Relaxed point defects in WO3 (P-1)

Each is one defect in a periodic cell, named by the atoms that it adds and removes. Nearby atoms may have rearranged, and its site needn't be the most stable one. Unless it was free, the lattice is the bulk crystal's, which may come from another functional.

Hf in place of one W atom (HfO48W15, charge -2), loosely relaxed in r2SCAN:
64
Lattice="7.2555 -7.5415 -0.0012 -7.4664 -7.5079 0.0279 7.2525 -0.1609 -7.7466" pbc="T T T"
O 4.929 -11.375 -7.709
O 1.373 -7.406 -7.697
O 8.708 -7.376 -7.727
O 5.089 -3.831 -7.719
O 6.966 -11.014 -6.155
O 9.328 -9.33 -6.056
W 12.618 -7.841 -6.054
O 3.485 -7.317 -6.078
O 10.884 -7.296 -6.074
O 7.234 -3.578 -6.082
Hf 8.945 -11.287 -6.044
O 1.935 -9.489 -5.97
W 5.251 -7.833 -6.03
W 9.083 -3.79 -6.011
O 5.606 -13.365 -5.921
O 5.695 -5.833 -5.95
O 5.112 -2.039 -5.673
W 5.334 -11.615 -5.564
O 4.956 -9.544 -5.616
O 1.338 -5.77 -5.576
O 8.784 -5.726 -5.621
W 5.408 -4.094 -5.566
O 3.458 -11.686 -5.517
O -0.195 -7.972 -5.514
O 7.141 -7.917 -5.513
W 8.957 -7.586 -5.541
W 1.591 -7.538 -5.53
O 3.616 -4.193 -5.499
O 1.397 -11.141 -3.863
O -2.263 -7.503 -3.882
O 5.078 -7.5 -3.892
O 1.429 -3.525 -3.856
O 5.628 -11.629 -3.815
O 9.29 -7.771 -3.811
O 1.954 -7.735 -3.809
O 5.715 -4.095 -3.825
O 3.554 -11.022 -2.267
W -1.929 -7.713 -2.165
W 5.432 -7.727 -2.18
O -0.14 -7.271 -2.193
O 7.223 -7.3 -2.203
O 3.608 -3.517 -2.232
O 1.917 -13.181 -2.124
W 1.678 -11.104 -2.062
O -1.728 -9.496 -2.1
O 5.651 -9.509 -2.122
O 2.02 -5.623 -2.124
W 1.747 -3.588 -2.126
O 1.387 -9.344 -1.786
O 5.118 -5.756 -1.756
O -0.2 -11.59 -1.668
W -2.036 -11.489 -1.677
W 1.766 -7.355 -1.701
W -5.592 -7.346 -1.689
O -2.244 -5.737 -1.73
W -1.937 -3.961 -1.698
O 1.495 -1.854 -1.729
O -3.808 -7.838 -1.632
O 3.549 -7.845 -1.632
O -0.069 -4.083 -1.644
O 1.976 -11.43 -0.206
O -1.697 -7.78 -0.023
O 5.67 -7.775 -0.048
O 2.06 -3.886 -0.017

Hf in place of one W atom (HfO48W15), loosely relaxed in r2SCAN:
64
Lattice="7.2555 -7.5415 -0.0012 -7.4664 -7.5079 0.0279 7.2525 -0.1609 -7.7466" pbc="T T T"
O 8.79 -7.424 -7.681
O 1.54 -7.234 -7.619
O 9.305 -9.412 -6.15
O 7.252 -3.594 -6.15
O 7.087 -11.106 -6.137
W 12.637 -7.858 -6.061
O 5.53 -13.355 -6.017
W 5.269 -7.846 -6.043
O 10.861 -7.356 -6.005
O 5.653 -5.836 -6.006
O 3.504 -7.28 -5.907
O 3.38 -11.686 -5.762
W 8.983 -11.122 -5.813
O 1.928 -9.341 -5.793
W 5.312 -11.606 -5.699
O 4.98 -9.582 -5.694
W 5.458 -4.087 -5.681
O 5.167 -2.06 -5.696
W 1.611 -11.076 -5.648
O 7.161 -7.931 -5.646
O -0.175 -7.834 -5.621
W 8.961 -7.446 -5.555
O 8.76 -5.685 -5.606
O 3.541 -4.103 -5.6
W 1.608 -7.356 -5.481
O 1.382 -5.592 -5.466
O 1.419 -3.299 -4.05
O 5.442 -11.651 -3.943
O 1.405 -11.103 -3.879
O 5.24 -7.565 -3.899
O -2.176 -7.528 -3.913
O 5.739 -4.127 -3.947
O 9.197 -7.794 -3.838
O 1.831 -7.652 -3.753
O 3.753 -3.544 -2.411
O 3.447 -11.071 -2.239
O 5.573 -9.611 -2.152
W -1.934 -7.765 -2.181
W 5.428 -7.832 -2.169
O 1.928 -13.215 -2.127
O -1.64 -9.522 -2.131
O 7.327 -7.617 -2.053
O -0.144 -7.258 -2.083
Hf 1.774 -3.688 -2.115
O 2.113 -5.659 -1.996
O -0.149 -11.654 -1.796
W 1.661 -11.138 -1.793
O -3.87 -8.042 -1.753
O -2.39 -5.82 -1.789
O 5.211 -5.834 -1.823
O -0.187 -4.266 -1.848
W -1.967 -4.065 -1.754
W 5.41 -4.035 -1.811
O 1.352 -9.39 -1.695
O 3.547 -7.915 -1.725
W 1.755 -7.381 -1.671
W -5.565 -7.335 -1.603
O 1.342 -2.126 -0.885
O -2.243 -11.236 -0.052
O 5.587 -7.812 -0.061
O 2.113 -3.223 -0.114
O 1.904 -11.446 -0.023
O -1.825 -7.771 -0.048
O -2.158 -3.737 -0.023

Hf in place of one W atom (HfO48W15, charge +2), loosely relaxed in r2SCAN:
64
Lattice="7.2555 -7.5415 -0.0012 -7.4664 -7.5079 0.0279 7.2525 -0.1609 -7.7466" pbc="T T T"
O 4.99 -11.363 -7.681
O 8.789 -7.372 -7.721
O 9.537 -4.239 -7.582
W 9.034 -11.276 -6.207
O 9.257 -9.521 -6.067
O 1.882 -9.427 -6.071
W 5.32 -7.792 -6.083
W 12.666 -7.816 -6.1
O 10.852 -7.417 -6.056
O 7.276 -3.654 -6.113
O 7.208 -11.206 -6.017
O 3.492 -7.377 -6.029
O 5.47 -13.301 -5.877
W 1.626 -11.166 -5.87
O 5.603 -5.787 -5.931
O 5.13 -9.555 -5.759
O 5.229 -2.038 -5.778
O 7.195 -7.864 -5.672
O -0.158 -7.791 -5.695
W 5.305 -11.55 -5.55
W 5.412 -4.038 -5.591
W 9.005 -7.46 -5.533
W 1.649 -7.399 -5.527
O 3.536 -4.066 -5.485
O 8.842 -5.694 -5.432
O 1.515 -5.605 -5.422
O 3.475 -11.547 -5.339
O 5.181 -7.538 -3.957
O 1.305 -10.957 -3.896
O -2.187 -7.555 -3.943
O 5.753 -4.02 -3.877
O 5.672 -11.491 -3.808
O 9.227 -7.854 -3.833
O 1.829 -7.821 -3.839
O 0.664 -4.879 -2.894
O 1.843 -5.597 -2.382
O 3.728 -3.379 -2.357
O 1.919 -13.118 -2.317
W 1.569 -11.362 -2.184
O 3.475 -10.931 -2.238
W -1.937 -7.688 -2.209
W 5.445 -7.676 -2.226
O -0.139 -7.23 -2.16
O 7.219 -7.161 -2.2
O 5.68 -9.46 -2.081
O -1.661 -9.444 -2.056
O -2.335 -5.667 -1.898
O 3.508 -7.656 -1.805
O 5.122 -5.675 -1.822
W -2.093 -3.904 -1.791
O -0.167 -11.572 -1.661
W -2.09 -11.425 -1.677
O -3.834 -7.77 -1.731
W 1.674 -7.657 -1.665
W -5.647 -7.47 -1.663
Hf 1.937 -3.589 -1.652
O 1.393 -9.424 -1.603
O -0.031 -4.371 -1.646
O 1.361 -1.732 -1.58
O 2.037 -11.516 -0.14
O 5.595 -7.665 -0.101
O -1.758 -7.635 -0.083
O -5.797 -7.031 0.024
O -2.08 -3.698 -0.039

Hf in place of one W atom (HfO48W15, charge -1, atomic moments summing to 0.8 μB), loosely relaxed in r2SCAN:
64
Lattice="7.2555 -7.5415 -0.0012 -7.4664 -7.5079 0.0279 7.2525 -0.1609 -7.7466" pbc="T T T"
O 4.945 -11.35 -7.678
O 8.742 -7.539 -7.665
O 1.378 -7.413 -7.662
O 9.381 -4.032 -7.722
O 5.042 -3.796 -7.695
W 8.961 -11.266 -6.064
O 7.09 -11.138 -6.149
O 10.847 -7.386 -6.089
O 3.488 -7.333 -6.061
O 7.222 -3.589 -6.109
W 1.612 -11.21 -5.975
O 1.921 -9.442 -5.963
W 12.627 -7.852 -6.037
W 5.27 -7.822 -6.027
O 5.665 -5.825 -5.968
O 5.532 -13.35 -5.924
O 9.265 -9.496 -5.898
O 5.024 -9.564 -5.657
W 5.296 -11.599 -5.586
O 1.392 -5.667 -5.57
O 8.754 -5.702 -5.64
O 3.545 -4.171 -5.568
W 5.399 -4.083 -5.596
O 5.138 -2.049 -5.649
O 3.426 -11.668 -5.486
O -0.181 -7.894 -5.516
O 7.166 -7.918 -5.518
W 1.604 -7.471 -5.533
W 8.956 -7.479 -5.547
O 1.406 -3.629 -4.029
O 1.335 -11.139 -3.92
O -2.248 -7.486 -3.898
O 5.097 -7.487 -3.909
O 5.712 -4.115 -3.868
O 5.568 -11.595 -3.847
O 1.945 -7.723 -3.829
O 9.308 -7.656 -3.834
O 3.749 -3.418 -2.306
W 1.646 -11.281 -2.174
O 3.485 -10.981 -2.25
W -1.905 -7.684 -2.172
W 5.454 -7.701 -2.19
O -0.135 -7.227 -2.154
O 7.217 -7.209 -2.192
O 1.897 -13.136 -2.088
O 5.664 -9.48 -2.124
O -1.668 -9.446 -2.079
O 2.053 -5.773 -2.11
Hf 1.797 -3.784 -2.015
O 1.371 -9.407 -1.806
O 1.467 -1.769 -1.796
O -0.186 -11.562 -1.673
W -2.076 -11.468 -1.667
W 1.771 -7.547 -1.661
O -2.301 -5.704 -1.743
O 5.098 -5.741 -1.732
W -1.963 -3.94 -1.673
O 3.573 -7.897 -1.622
O -3.797 -7.783 -1.622
W -5.609 -7.502 -1.646
O -0.168 -4.105 -1.647
O 1.962 -11.354 -0.052
O 5.682 -7.776 -0.022
O -1.696 -7.739 -0.013

Hf in place of one W atom (HfO48W15, charge +1, atomic moments summing to 0.8 μB), loosely relaxed in r2SCAN:
64
Lattice="7.2555 -7.5415 -0.0012 -7.4664 -7.5079 0.0279 7.2525 -0.1609 -7.7466" pbc="T T T"
O 4.95 -11.402 -7.689
O 9.26 -11.315 -7.73
O 8.774 -7.254 -7.707
O 5.085 -3.893 -7.676
O 1.419 -7.242 -7.643
O 9.549 -10.125 -7.154
O 1.938 -9.432 -6.183
O 6.965 -11.171 -6.094
W 9.071 -3.681 -6.081
O 7.237 -3.594 -6.133
W 5.32 -7.875 -6.026
O 10.687 -7.713 -6.031
O 3.519 -7.362 -5.988
W 5.409 -0.389 -6.005
O 5.365 -13.434 -5.89
O 5.758 -5.898 -5.908
O 7.321 -8.138 -5.708
O 5.016 -9.586 -5.639
O -0.195 -7.976 -5.591
Hf 1.614 -3.896 -5.593
O 5.189 -2.123 -5.627
W 5.275 -11.653 -5.542
O 3.372 -11.629 -5.504
W 1.652 -7.577 -5.526
W 8.959 -7.331 -5.49
W 5.424 -4.154 -5.532
O 1.325 -5.804 -5.414
O 8.685 -5.602 -5.435
O 3.624 -4.23 -5.436
O 1.337 -10.903 -3.963
O -2.275 -7.538 -3.896
O 5.24 -7.543 -3.915
O 5.543 -11.647 -3.8
O 1.917 -7.838 -3.821
O 9.202 -7.692 -3.779
O 5.782 -4.125 -3.807
O 1.414 -3.25 -3.758
W 1.637 -11.009 -2.24
O 3.486 -11.034 -2.195
W -1.951 -7.714 -2.169
W 5.422 -7.737 -2.172
O -0.153 -7.299 -2.174
O 1.94 -5.582 -2.216
O 3.61 -3.553 -2.184
O 1.856 -13.045 -2.076
O -1.774 -9.499 -2.086
O 5.586 -9.519 -2.085
O 7.238 -7.35 -2.082
W 1.774 -3.499 -1.991
O 1.396 -9.303 -1.783
O 5.203 -5.748 -1.758
W -2 -11.481 -1.65
O 3.542 -7.758 -1.716
O -3.832 -7.738 -1.656
W 1.743 -7.281 -1.693
O -2.208 -5.728 -1.742
W -1.928 -3.959 -1.658
W 1.647 -14.771 -1.633
O -0.128 -11.515 -1.606
O -0.069 -4.012 -1.628
O 1.581 -1.803 -1.532
O -1.745 -7.774 -0.026
O 5.569 -7.804 -0.005
O 2.074 -3.996 -0.035
